Relaxed structures from a DFT study of Bi on P's site at the coherent twin boundary on (111) in GaP (F-43m); a rotation twin

They can include metastable forms, forms that only their symmetry keeps from distorting, and reference structures, such as a clean host or a free molecule. Many lattices were held, and may come from another functional. Learned potentials proposed many of the starting structures, and made any amorphous part.

A periodic cell with the fault and a point defect at one site (1 Bi, 144 Ga and 143 P atoms), relaxed in r2SCAN:
288
Lattice="11.5961 -6.695 0 0 13.3901 0 0 0 37.8991" pbc="T T T"
P 5.793 -3.341 2.337
P 9.665 -3.346 2.341
P 0.003 0.001 2.345
P 3.87 0.003 2.341
P 7.734 0.001 2.349
P 1.938 3.349 2.341
P 9.667 3.347 2.341
P 5.81 3.354 2.337
P 0.003 6.687 2.337
P 3.869 6.697 2.349
P 7.733 6.698 2.341
P 1.935 10.042 2.341
Ga 7.725 -4.456 3.116
Ga 1.938 -1.116 3.128
Ga 5.799 -1.113 3.135
Ga 9.666 -1.117 3.135
Ga 0.003 2.236 3.128
Ga 3.878 2.239 3.116
Ga 7.736 2.234 3.135
Ga 1.936 5.578 3.135
Ga 5.803 5.582 3.135
Ga 9.664 5.579 3.128
Ga 0.003 8.917 3.116
Ga 3.866 8.929 3.135
P 7.714 -4.451 5.475
P 1.936 -1.116 5.492
P 5.797 -1.113 5.503
P 9.666 -1.12 5.503
P 0.003 2.233 5.492
P 3.887 2.244 5.475
P 7.737 2.234 5.503
P 1.935 5.576 5.503
P 5.804 5.582 5.503
P 9.665 5.579 5.492
P 0.003 8.905 5.475
P 3.864 8.93 5.503
Ga 9.642 -5.565 6.248
Ga 1.96 1.131 6.247
Ga 0.003 11.131 6.247
Ga 3.864 -2.229 6.294
Ga 7.729 -2.23 6.288
Ga 5.804 1.12 6.288
Ga 9.667 1.112 6.288
Ga 0.002 4.46 6.294
Ga 3.872 4.466 6.288
Ga 7.737 4.466 6.294
Ga 1.934 7.807 6.288
Ga 5.797 7.814 6.288
P 9.633 -5.562 8.6
P 1.965 1.133 8.599
P 0.001 11.122 8.599
P 3.862 -2.23 8.665
P 7.727 -2.232 8.656
P 5.801 1.119 8.656
P 9.666 1.112 8.656
P 0.001 4.458 8.665
P 3.87 4.463 8.656
P 7.736 4.465 8.665
P 1.931 7.807 8.656
P 5.796 7.814 8.656
Ga 0.001 0 9.214
Ga 5.795 -3.346 9.458
Ga 9.658 -3.349 9.453
Ga 3.868 0.006 9.453
Ga 7.731 0 9.451
Ga 1.94 3.346 9.453
Ga 5.802 3.349 9.458
Ga 9.668 3.342 9.453
Ga 0.001 6.691 9.458
Ga 3.866 6.694 9.451
Ga 7.729 6.701 9.453
Ga 1.929 10.037 9.453
P 9.625 -3.299 11.838
P 3.926 0.006 11.838
P 7.729 -0.002 11.83
P 11.594 -0.013 11.838
P 9.637 3.288 11.838
P 1.969 3.396 11.838
P 5.807 3.351 11.838
P 3.864 6.693 11.831
P 7.666 6.701 11.838
Bi 11.595 6.693 11.831
P 1.956 9.983 11.838
P 5.786 10.047 11.838
Ga 7.7 -2.207 12.634
Ga 11.595 -2.242 12.634
Ga 5.834 1.126 12.634
Ga 9.653 1.075 12.634
Ga 3.893 4.488 12.634
Ga 7.737 4.466 12.634
Ga 1.94 7.77 12.634
Ga 5.758 7.821 12.634
Ga 3.856 11.161 12.634
Ga 2.121 1.224 12.712
Ga 11.594 4.241 12.712
Ga 9.471 7.919 12.711
P 7.72 -2.232 15.004
P 11.593 -2.232 14.999
P 5.8 1.119 15.004
P 9.662 1.106 15.004
P 3.87 4.463 15.004
P 7.726 4.46 14.999
P 1.927 7.801 15.004
P 5.79 7.814 15.004
P 3.864 11.155 14.999
P 1.964 1.133 15.054
P 11.593 4.421 15.053
P 9.626 7.828 15.053
Ga 11.593 -4.458 15.79
Ga 5.793 -1.112 15.792
Ga 9.655 -1.123 15.793
Ga 3.888 2.244 15.833
Ga 7.734 2.227 15.793
Ga 11.593 2.2 15.833
Ga 1.934 5.572 15.793
Ga 5.796 5.583 15.793
Ga 9.654 5.573 15.79
Ga 3.856 8.922 15.793
Ga 7.702 8.939 15.833
Ga 1.936 12.268 15.79
P 11.592 -4.465 18.159
P 5.791 -1.116 18.16
P 9.659 -1.122 18.16
P 3.876 2.238 18.189
P 7.73 2.231 18.16
P 11.592 2.213 18.189
P 1.929 5.573 18.16
P 5.797 5.58 18.16
P 9.659 5.576 18.159
P 3.858 8.926 18.16
P 7.712 8.933 18.188
P 1.929 12.272 18.159
Ga 7.726 -0.002 18.947
Ga 3.861 6.693 18.947
Ga 11.592 6.693 18.946
Ga 9.659 -3.35 18.952
Ga 3.861 -0.001 18.952
Ga 11.592 -0.017 18.962
Ga 1.929 3.345 18.952
Ga 9.66 3.345 18.952
Ga 5.807 3.353 18.962
Ga 7.726 6.693 18.952
Ga 1.928 10.04 18.952
Ga 5.781 10.048 18.962
P 9.661 -3.348 21.317
P 3.862 -0.002 21.317
P 7.728 -0.001 21.313
P 11.593 -0.008 21.324
P 1.929 3.346 21.317
P 5.801 3.35 21.324
P 9.66 3.347 21.317
P 3.862 6.694 21.313
P 7.728 6.693 21.317
P 11.593 6.694 21.313
P 1.93 10.042 21.317
P 5.789 10.045 21.324
Ga 7.727 -2.232 22.102
Ga 11.593 -2.237 22.11
Ga 1.929 1.115 22.102
Ga 5.796 1.115 22.102
Ga 9.66 1.114 22.102
Ga 3.863 4.463 22.102
Ga 7.731 4.464 22.111
Ga 11.593 4.463 22.102
Ga 1.93 7.809 22.102
Ga 5.794 7.81 22.102
Ga 9.661 7.81 22.102
Ga 3.859 11.159 22.11
P 9.662 -5.579 24.467
P 3.862 -2.23 24.473
P 7.728 -2.231 24.467
P 11.594 -2.233 24.473
P 1.93 1.116 24.468
P 5.796 1.116 24.467
P 9.661 1.116 24.467
P 3.863 4.464 24.467
P 7.73 4.465 24.473
P 11.594 4.464 24.468
P 1.931 7.811 24.467
P 5.795 7.811 24.467
Ga 7.729 -4.463 25.253
Ga 11.594 -4.464 25.256
Ga 1.929 -1.115 25.256
Ga 5.796 -1.115 25.255
Ga 9.661 -1.115 25.255
Ga 3.863 2.232 25.253
Ga 7.729 2.232 25.255
Ga 11.594 2.232 25.253
Ga 1.931 5.58 25.255
Ga 5.796 5.58 25.255
Ga 9.662 5.58 25.256
Ga 3.863 8.927 25.255
P 7.73 -4.462 27.617
P 11.595 -4.462 27.619
P 1.931 -1.114 27.619
P 5.797 -1.114 27.618
P 9.662 -1.114 27.618
P 3.864 2.233 27.617
P 7.73 2.233 27.618
P 1.932 5.581 27.618
P 5.797 5.581 27.618
P 9.663 5.581 27.619
P -0.001 8.928 27.617
P 3.864 8.928 27.618
Ga 5.797 -3.346 28.41
Ga 9.662 -3.346 28.41
Ga -0.001 0.001 28.412
Ga 3.864 0.002 28.41
Ga 7.73 0.001 28.41
Ga 1.932 3.349 28.41
Ga 5.797 3.349 28.41
Ga 9.663 3.349 28.41
Ga -0.001 6.696 28.41
Ga 3.864 6.696 28.41
Ga 7.73 6.697 28.41
Ga 1.931 10.044 28.409
P 5.799 -3.346 30.787
P 9.664 -3.346 30.786
P 0.001 0.001 30.787
P 3.866 0.002 30.786
P 7.731 0.002 30.786
P 1.934 3.349 30.786
P 5.799 3.349 30.787
P 9.664 3.349 30.786
P 0.001 6.696 30.787
P 3.866 6.697 30.786
P 7.731 6.697 30.786
P 1.933 10.044 30.786
Ga 7.731 -4.462 31.576
Ga 1.934 -1.114 31.574
Ga 5.799 -1.114 31.574
Ga 9.664 -1.114 31.575
Ga 0.001 2.233 31.574
Ga 3.866 2.233 31.576
Ga 7.732 2.233 31.574
Ga 1.934 5.581 31.575
Ga 5.799 5.581 31.574
Ga 9.664 5.581 31.574
Ga 0.001 8.928 31.576
Ga 3.866 8.928 31.575
P 7.732 -4.462 33.94
P 1.934 -1.114 33.937
P 5.8 -1.114 33.938
P 9.665 -1.115 33.938
P 0.002 2.232 33.937
P 3.868 2.233 33.94
P 7.733 2.233 33.938
P 1.935 5.58 33.938
P 5.8 5.581 33.938
P 9.666 5.581 33.937
P 0.002 8.928 33.94
P 3.867 8.928 33.938
Ga 9.665 -5.578 34.725
Ga 3.866 -2.23 34.722
Ga 7.733 -2.229 34.725
Ga 1.935 1.117 34.725
Ga 5.801 1.117 34.725
Ga 9.665 1.117 34.725
Ga 0.002 4.464 34.722
Ga 3.868 4.466 34.725
Ga 7.734 4.466 34.722
Ga 1.935 7.812 34.725
Ga 5.799 7.812 34.725
Ga 0.002 11.16 34.725
P 9.666 -5.578 37.09
P 3.866 -2.229 37.086
P 7.733 -2.229 37.091
P 1.936 1.117 37.09
P 5.802 1.118 37.09
P 9.666 1.116 37.09
P 0.003 4.462 37.085
P 3.869 4.466 37.091
P 7.736 4.466 37.085
P 1.936 7.811 37.091
P 5.8 7.813 37.091
P 0.003 11.16 37.09
Ga 5.797 -3.343 37.872
Ga 9.666 -3.345 37.875
Ga 0.003 0.002 37.879
Ga 3.869 0.002 37.876
Ga 7.734 0.002 37.881
Ga 1.936 3.35 37.875
Ga 9.666 3.349 37.875
Ga 5.805 3.352 37.872
Ga 0.003 6.692 37.872
Ga 3.869 6.697 37.881
Ga 7.733 6.697 37.875
Ga 1.936 10.043 37.876

A periodic cell with the fault and a point defect at one site (1 Bi, 144 Ga and 143 P atoms), relaxed in r2SCAN:
288
Lattice="11.5961 -6.695 0 0 13.3901 0 0 0 37.8991" pbc="T T T"
P 9.644 -3.342 2.317
P 3.868 -0.007 2.338
P 7.73 -0.004 2.346
P 1.934 3.342 2.338
P 9.668 3.341 2.346
P 5.82 3.353 2.317
P 0 6.685 2.346
P 3.868 6.685 2.346
P 7.734 6.691 2.345
P 1.934 10.013 2.317
P 5.796 10.036 2.346
P 0 13.383 2.338
Ga 11.571 -4.455 3.092
Ga 5.799 -1.121 3.135
Ga 9.661 -1.122 3.133
Ga 3.893 2.241 3.092
Ga 7.735 2.228 3.133
Ga 1.934 5.571 3.135
Ga 5.803 5.574 3.133
Ga 9.666 5.573 3.134
Ga 0.003 8.917 3.133
Ga 3.865 8.917 3.133
Ga 7.73 8.923 3.133
Ga 1.934 12.238 3.092
P 11.564 -4.449 5.446
P 3.902 2.246 5.445
P 1.935 12.229 5.446
P 5.804 -1.124 5.505
P 9.665 -1.123 5.502
P 7.732 2.227 5.502
P 1.935 5.578 5.505
P 5.801 5.572 5.502
P 9.662 5.571 5.505
P 0.003 8.921 5.502
P 3.866 8.921 5.502
P 7.734 8.922 5.502
Ga 1.935 1.11 6.042
Ga 3.874 -2.236 6.295
Ga 7.737 -2.24 6.301
Ga 5.803 1.104 6.295
Ga 9.666 1.11 6.287
Ga 0.006 4.462 6.295
Ga 3.864 4.462 6.295
Ga 7.729 4.456 6.301
Ga 11.593 4.459 6.295
Ga 1.935 7.81 6.301
Ga 5.8 7.805 6.287
Ga 9.664 7.799 6.295
Bi 1.936 1.112 8.646
P 7.742 -2.241 8.67
P 11.57 -2.181 8.668
P 5.863 1.11 8.668
P 9.666 1.112 8.653
P 11.566 4.407 8.668
P 3.897 4.514 8.668
P 7.725 4.454 8.669
P 1.936 7.817 8.67
P 5.8 7.807 8.653
P 9.605 7.805 8.668
P 3.901 11.103 8.668
Ga 9.671 -3.354 9.476
Ga 4.057 -0.112 9.539
Ga 7.772 -0.012 9.462
Ga 11.587 0.033 9.463
Ga 5.796 3.341 9.475
Ga 9.64 3.315 9.462
Ga 1.936 3.561 9.539
Ga 11.411 6.583 9.538
Ga 3.88 6.728 9.463
Ga 7.695 6.683 9.462
Ga 1.936 10.045 9.476
Ga 5.827 10.01 9.462
P 5.806 -3.353 11.844
P 7.74 -0.003 11.844
P 9.659 3.342 11.844
P 0.001 6.703 11.845
P 3.869 6.703 11.845
P 7.726 6.692 11.844
P 9.671 -3.351 11.855
P 3.902 -0.02 11.893
P 5.795 3.344 11.854
P 1.935 3.387 11.893
P 11.565 6.676 11.893
P 1.935 10.049 11.855
Ga 7.736 -2.233 12.638
Ga 1.935 1.116 12.604
Ga 9.665 1.116 12.642
Ga 7.73 4.462 12.638
Ga 1.935 7.815 12.638
Ga 5.8 7.811 12.643
Ga 11.588 -2.215 12.662
Ga 5.819 1.116 12.662
Ga 11.588 4.447 12.662
Ga 3.877 4.48 12.661
Ga 9.646 7.811 12.662
Ga 3.877 11.141 12.662
P 9.656 -5.573 15.02
P 7.732 -2.228 15.005
P 11.591 -2.221 15.02
P 1.934 1.12 14.981
P 5.808 1.123 15.02
P 9.665 1.119 15.008
P 3.874 4.474 15.02
P 7.732 4.467 15.005
P 1.934 7.815 15.005
P 5.799 7.815 15.008
P -0.001 11.153 15.02
P 3.869 11.153 15.021
Ga 7.726 -4.455 15.802
Ga 1.934 -1.109 15.787
Ga 5.801 -1.112 15.797
Ga 9.658 -1.109 15.803
Ga 0.003 2.235 15.787
Ga 3.864 2.235 15.787
Ga 7.738 2.239 15.803
Ga 1.934 5.585 15.797
Ga 5.806 5.587 15.802
Ga 9.662 5.582 15.797
Ga 0.001 8.924 15.802
Ga 3.865 8.924 15.803
P 7.728 -4.455 18.166
P 1.932 -1.106 18.154
P 5.798 -1.109 18.162
P 9.661 -1.108 18.166
P 0.002 2.238 18.154
P 3.863 2.238 18.154
P 7.733 2.24 18.166
P 1.933 5.587 18.162
P 5.8 5.588 18.165
P 9.662 5.585 18.162
P 0 8.932 18.166
P 3.865 8.931 18.166
Ga 9.664 -3.342 18.946
Ga 0 0.007 18.945
Ga 3.864 0.007 18.945
Ga 1.932 3.354 18.945
Ga 5.796 3.354 18.945
Ga 1.932 10.052 18.946
Ga 5.796 -3.34 18.951
Ga 7.729 0.007 18.952
Ga 9.664 3.355 18.952
Ga -0.001 6.701 18.951
Ga 3.865 6.701 18.951
Ga 7.731 6.703 18.951
P 11.595 -6.688 21.31
P 5.796 -3.34 21.315
P 9.664 -3.342 21.311
P 3.863 0.007 21.311
P 7.729 0.007 21.315
P 11.595 0.006 21.315
P 1.931 3.354 21.311
P 5.795 3.353 21.311
P 9.662 3.354 21.315
P 3.863 6.702 21.315
P 7.729 6.702 21.315
P 1.931 10.051 21.311
Ga 9.662 -5.573 22.099
Ga 3.863 -2.224 22.099
Ga 7.731 -2.226 22.099
Ga 1.931 1.123 22.098
Ga 5.795 1.122 22.099
Ga 9.662 1.122 22.1
Ga -0.001 4.469 22.099
Ga 3.863 4.469 22.099
Ga 7.727 4.469 22.099
Ga 11.594 4.471 22.099
Ga 1.931 7.82 22.099
Ga 5.796 7.818 22.101
P 9.662 -5.574 24.464
P 3.863 -2.226 24.464
P 7.729 -2.227 24.464
P 11.594 -2.227 24.464
P 1.93 1.121 24.463
P 5.795 1.121 24.464
P 9.661 1.121 24.465
P 3.862 4.468 24.464
P 7.727 4.468 24.464
P 11.594 4.47 24.464
P 1.93 7.817 24.464
P 5.796 7.816 24.465
Ga 9.661 -1.111 25.25
Ga 1.93 5.585 25.25
Ga 9.66 5.584 25.25
Ga 7.729 -4.459 25.25
Ga 11.594 -4.458 25.25
Ga 1.93 -1.111 25.251
Ga 5.796 -1.111 25.25
Ga 3.862 2.236 25.25
Ga 7.728 2.236 25.25
Ga 11.593 2.238 25.25
Ga 5.795 5.584 25.25
Ga 3.862 8.932 25.25
P 7.728 -4.46 27.614
P 11.593 -4.46 27.614
P 1.93 -1.113 27.614
P 5.795 -1.113 27.614
P 9.661 -1.113 27.614
P 3.862 2.235 27.614
P 7.727 2.235 27.614
P 11.593 2.235 27.614
P 1.93 5.582 27.614
P 5.795 5.582 27.614
P 9.66 5.582 27.614
P 3.862 8.93 27.614
Ga 11.593 -6.692 28.406
Ga 5.795 -3.345 28.406
Ga 9.661 -3.345 28.406
Ga 3.862 0.003 28.405
Ga 7.728 0.003 28.405
Ga 11.593 0.003 28.405
Ga 1.93 3.35 28.405
Ga 5.795 3.35 28.407
Ga 9.66 3.35 28.405
Ga 3.862 6.698 28.405
Ga 7.727 6.698 28.405
Ga 1.929 10.046 28.406
P 5.796 -3.347 30.782
P 9.662 -3.347 30.783
P -0.001 0.001 30.782
P 3.863 0 30.782
P 7.729 0 30.781
P 11.594 0 30.782
P 1.931 3.347 30.781
P 5.796 3.348 30.783
P 9.661 3.348 30.782
P 3.863 6.695 30.782
P 7.729 6.695 30.781
P 1.931 10.043 30.783
Ga 11.595 -4.463 31.572
Ga 1.931 -1.116 31.572
Ga 5.796 -1.115 31.568
Ga 9.662 -1.116 31.571
Ga 3.863 2.231 31.572
Ga 7.729 2.231 31.571
Ga 11.594 2.232 31.571
Ga 1.931 5.578 31.568
Ga 5.796 5.58 31.571
Ga 9.662 5.58 31.568
Ga 3.864 8.926 31.571
Ga 7.729 8.926 31.571
P 5.795 -1.118 33.93
P 9.661 -1.118 33.934
P -0.001 2.229 33.935
P 3.864 2.228 33.935
P 7.73 2.229 33.934
P 11.595 2.228 33.934
P 1.932 5.574 33.93
P 5.798 5.577 33.934
P 9.665 5.577 33.93
P 3.865 8.923 33.934
P 7.729 8.924 33.934
P 1.932 12.271 33.935
Ga 7.726 -2.233 34.717
Ga 1.932 1.113 34.724
Ga 5.798 1.112 34.72
Ga 9.662 1.113 34.723
Ga -0.001 4.461 34.72
Ga 3.864 4.461 34.72
Ga 7.734 4.462 34.716
Ga 11.595 4.459 34.72
Ga 1.932 7.804 34.716
Ga 5.797 7.807 34.723
Ga 9.662 7.808 34.72
Ga 3.865 11.155 34.72
P 7.722 -2.233 37.08
P 11.595 -2.237 37.084
P 1.933 1.11 37.089
P 5.799 1.111 37.084
P 9.664 1.11 37.09
P 3.866 4.458 37.084
P 7.739 4.463 37.079
P 1.933 7.795 37.08
P 5.798 7.805 37.09
P 9.662 7.806 37.084
P 0 11.151 37.084
P 3.865 11.151 37.085
Ga 9.654 -3.348 37.858
Ga 3.868 -0.007 37.872
Ga 7.73 -0.004 37.877
Ga 1.933 3.344 37.872
Ga 5.808 3.347 37.857
Ga 9.665 3.342 37.877
Ga -0.001 6.687 37.878
Ga 3.866 6.688 37.877
Ga 7.732 6.691 37.877
Ga 11.594 6.688 37.872
Ga 1.933 10.025 37.858
Ga 5.796 10.037 37.878

A periodic cell with the fault and a point defect at one site (1 Bi, 144 Ga and 143 P atoms), relaxed in r2SCAN:
288
Lattice="11.5961 -6.695 0 0 13.3901 0 0 0 37.8991" pbc="T T T"
P 5.797 -3.346 2.344
P 9.664 -3.347 2.346
P 0.001 0 2.347
P 3.866 0.001 2.346
P 7.73 0.002 2.344
P 1.934 3.348 2.346
P 5.799 3.348 2.347
P 9.666 3.349 2.344
P 0 6.694 2.345
P 3.866 6.694 2.344
P 7.733 6.697 2.344
P 1.933 10.042 2.346
Ga 7.729 -4.461 3.13
Ga 1.934 -1.115 3.132
Ga 5.799 -1.115 3.132
Ga 9.661 -1.114 3.13
Ga 0.001 2.233 3.132
Ga 3.866 2.232 3.133
Ga 7.734 2.234 3.13
Ga 1.934 5.58 3.132
Ga 5.801 5.581 3.13
Ga 9.664 5.58 3.133
Ga 0.001 8.925 3.13
Ga 3.866 8.924 3.13
P 7.727 -4.459 5.494
P 1.934 -1.116 5.497
P 5.797 -1.114 5.497
P 9.659 -1.113 5.495
P 0.001 2.233 5.497
P 3.867 2.233 5.498
P 7.736 2.236 5.495
P 1.934 5.578 5.497
P 5.804 5.582 5.495
P 9.666 5.581 5.498
P 0.001 8.922 5.495
P 3.865 8.922 5.495
Ga 9.659 -5.574 6.276
Ga 7.73 -2.229 6.287
Ga 11.591 -2.228 6.277
Ga 1.934 1.117 6.289
Ga 5.805 1.121 6.277
Ga 9.664 1.117 6.287
Ga 3.872 4.467 6.277
Ga 7.734 4.466 6.287
Ga 1.934 7.809 6.287
Ga 5.799 7.812 6.287
Ga 0.002 11.152 6.277
Ga 3.865 11.153 6.277
P 9.654 -5.572 8.638
P 11.586 -2.224 8.638
P 5.81 1.123 8.638
P 3.877 4.471 8.638
P 0.001 11.147 8.638
P 3.866 11.147 8.638
P 7.729 -2.229 8.654
P 1.934 1.117 8.653
P 9.664 1.117 8.654
P 7.734 4.466 8.654
P 1.934 7.809 8.654
P 5.799 7.812 8.653
Ga 5.799 -3.348 9.447
Ga 9.662 -3.345 9.445
Ga 3.888 -0.011 9.409
Ga 7.733 0.002 9.448
Ga 5.801 3.35 9.444
Ga 9.665 3.348 9.448
Ga 1.933 3.373 9.409
Ga 0 6.697 9.447
Ga 3.867 6.697 9.448
Ga 7.731 6.697 9.448
Ga 11.576 6.684 9.409
Ga 1.934 10.042 9.445
P 5.796 -3.347 11.828
P 9.657 -3.344 11.826
P 3.899 -0.018 11.775
P 7.73 0.003 11.828
P 11.594 -0.001 11.828
P 9.666 3.348 11.828
P 1.933 3.387 11.776
P 5.804 3.352 11.826
P 3.867 6.694 11.828
P 7.732 6.698 11.828
P 11.564 6.677 11.775
P 1.933 10.037 11.827
Ga 1.933 1.117 12.387
Ga 9.662 -5.571 12.621
Ga 7.724 -2.228 12.624
Ga 11.588 -2.234 12.621
Ga 5.799 1.124 12.621
Ga 9.663 1.117 12.619
Ga 3.872 4.462 12.621
Ga 7.736 4.467 12.624
Ga 1.932 7.805 12.624
Ga 5.798 7.811 12.619
Ga 0.006 11.155 12.621
Ga 3.859 11.154 12.621
P 7.719 -2.226 14.991
P 11.56 -2.18 14.993
Bi 1.931 1.116 14.992
P 5.859 1.12 14.993
P 9.662 1.116 14.986
P 11.567 4.407 14.993
P 3.899 4.515 14.993
P 7.739 4.469 14.991
P 1.932 7.799 14.991
P 5.797 7.811 14.986
P 9.6 7.815 14.994
P 3.891 11.103 14.993
Ga 5.791 -1.113 15.791
Ga 9.633 -1.09 15.787
Ga 7.766 2.243 15.788
Ga 11.587 2.193 15.788
Ga 1.931 5.573 15.791
Ga 5.825 5.605 15.788
Ga 9.667 5.581 15.791
Ga 3.872 8.889 15.787
Ga 7.692 8.938 15.788
Ga 11.404 -4.354 15.866
Ga 4.055 2.342 15.866
Ga 1.931 12.054 15.866
P 7.723 -4.458 18.159
P 11.559 -4.444 18.209
P 5.798 -1.117 18.157
P 9.653 -1.114 18.159
P 7.736 2.238 18.159
P 3.9 2.252 18.209
P 1.931 5.58 18.157
P 5.806 5.581 18.159
P 9.661 5.578 18.157
P 0.002 8.917 18.159
P 3.862 8.917 18.159
P 1.931 12.233 18.21
Ga 3.87 -0.004 18.946
Ga 7.727 0.007 18.949
Ga 11.589 -0.006 18.949
Ga 9.67 3.345 18.949
Ga 1.931 3.353 18.946
Ga 3.869 6.689 18.949
Ga 7.732 6.701 18.949
Ga 11.589 6.691 18.947
Ga 5.789 10.04 18.949
Ga 9.636 -3.333 18.989
Ga 5.823 3.362 18.989
Ga 1.932 10.012 18.989
P 9.648 -3.339 21.344
P 3.865 -0.001 21.315
P 7.727 0.002 21.316
P 11.594 -0.004 21.316
P 1.932 3.348 21.315
P 9.667 3.348 21.317
P 5.812 3.355 21.345
P 3.866 6.691 21.317
P 7.733 6.697 21.317
P 11.594 6.694 21.316
P 1.932 10.025 21.345
P 5.794 10.042 21.317
Ga 9.662 -5.579 22.109
Ga 7.717 -2.225 22.118
Ga 11.595 -2.233 22.108
Ga 1.932 1.115 22.101
Ga 5.797 1.116 22.108
Ga 9.663 1.115 22.104
Ga 3.865 4.462 22.109
Ga 7.743 4.47 22.118
Ga 1.932 7.795 22.118
Ga 5.798 7.81 22.104
Ga 0 11.157 22.109
Ga 3.864 11.157 22.109
P 7.724 -2.229 24.48
P 1.932 1.115 24.468
P 5.797 1.115 24.474
P 9.663 1.115 24.469
P -0.001 4.463 24.474
P 3.865 4.462 24.474
P 7.736 4.466 24.48
P 1.932 7.803 24.48
P 5.798 7.81 24.47
P 9.663 7.81 24.474
P -0.001 11.157 24.474
P 3.865 11.157 24.474
Ga 1.932 -1.116 25.258
Ga 5.793 -1.114 25.266
Ga 9.661 -1.116 25.258
Ga 0 2.231 25.258
Ga 3.863 2.23 25.258
Ga 7.731 2.231 25.258
Ga 1.932 5.573 25.266
Ga 5.798 5.579 25.259
Ga 9.666 5.58 25.266
Ga -0.001 8.925 25.259
Ga 3.865 8.924 25.259
Ga 7.729 8.926 25.259
P 5.795 -1.117 27.627
P 9.662 -1.117 27.622
P -0.001 2.23 27.622
P 3.864 2.23 27.622
P 7.73 2.23 27.623
P 11.595 2.229 27.623
P 1.931 5.575 27.627
P 5.797 5.578 27.623
P 9.663 5.578 27.628
P 3.864 8.924 27.623
P 7.729 8.925 27.623
P 1.931 12.273 27.622
Ga 9.662 -3.349 28.414
Ga 3.862 -0.001 28.416
Ga 7.729 -0.002 28.415
Ga 11.594 -0.002 28.416
Ga 1.931 3.344 28.416
Ga 5.797 3.345 28.414
Ga 9.662 3.345 28.416
Ga 3.864 6.693 28.415
Ga 7.729 6.694 28.416
Ga 1.931 10.04 28.414
Ga 5.796 10.04 28.416
Ga 0 13.389 28.417
P 9.663 -3.348 30.791
P 0 -0.001 30.792
P 3.865 -0.001 30.792
P 7.731 -0.001 30.792
P 1.932 3.346 30.792
P 5.798 3.347 30.791
P 9.664 3.347 30.792
P 0 6.694 30.792
P 3.865 6.694 30.792
P 7.73 6.694 30.792
P 1.932 10.041 30.791
P 5.798 10.042 30.792
Ga 7.731 -4.464 31.58
Ga 1.933 -1.117 31.58
Ga 5.798 -1.116 31.579
Ga 9.663 -1.117 31.58
Ga 0 2.231 31.58
Ga 3.865 2.231 31.58
Ga 7.731 2.231 31.58
Ga 1.933 5.578 31.579
Ga 5.798 5.578 31.58
Ga 9.663 5.579 31.58
Ga 0 8.926 31.58
Ga 3.865 8.926 31.58
P 7.731 -4.464 33.943
P 1.933 -1.116 33.943
P 5.798 -1.116 33.943
P 9.663 -1.117 33.943
P 0 2.231 33.943
P 3.865 2.231 33.943
P 7.731 2.231 33.943
P 1.933 5.578 33.943
P 5.798 5.578 33.943
P 9.664 5.579 33.943
P 0 8.926 33.943
P 3.865 8.926 33.943
Ga 9.663 -5.579 34.729
Ga 3.865 -2.232 34.728
Ga 7.731 -2.232 34.729
Ga 1.933 1.116 34.729
Ga 5.798 1.115 34.729
Ga 9.663 1.116 34.728
Ga 0 4.463 34.729
Ga 3.865 4.463 34.729
Ga 7.731 4.463 34.729
Ga 1.933 7.81 34.729
Ga 5.798 7.81 34.728
Ga 0 11.158 34.729
P 9.664 -5.579 37.094
P 3.865 -2.232 37.093
P 7.731 -2.232 37.093
P 1.933 1.116 37.094
P 5.798 1.116 37.093
P 9.664 1.116 37.093
P 0 4.463 37.093
P 3.866 4.463 37.093
P 7.731 4.463 37.094
P 1.933 7.811 37.093
P 5.798 7.811 37.093
P 0.001 11.159 37.093
Ga 5.798 -3.347 37.879
Ga 9.664 -3.347 37.88
Ga 0.001 0 37.881
Ga 3.866 0 37.88
Ga 7.731 0.001 37.879
Ga 1.933 3.348 37.88
Ga 5.799 3.348 37.881
Ga 9.665 3.348 37.879
Ga 0 6.695 37.879
Ga 3.866 6.695 37.879
Ga 7.732 6.696 37.879
Ga 1.933 10.043 37.88
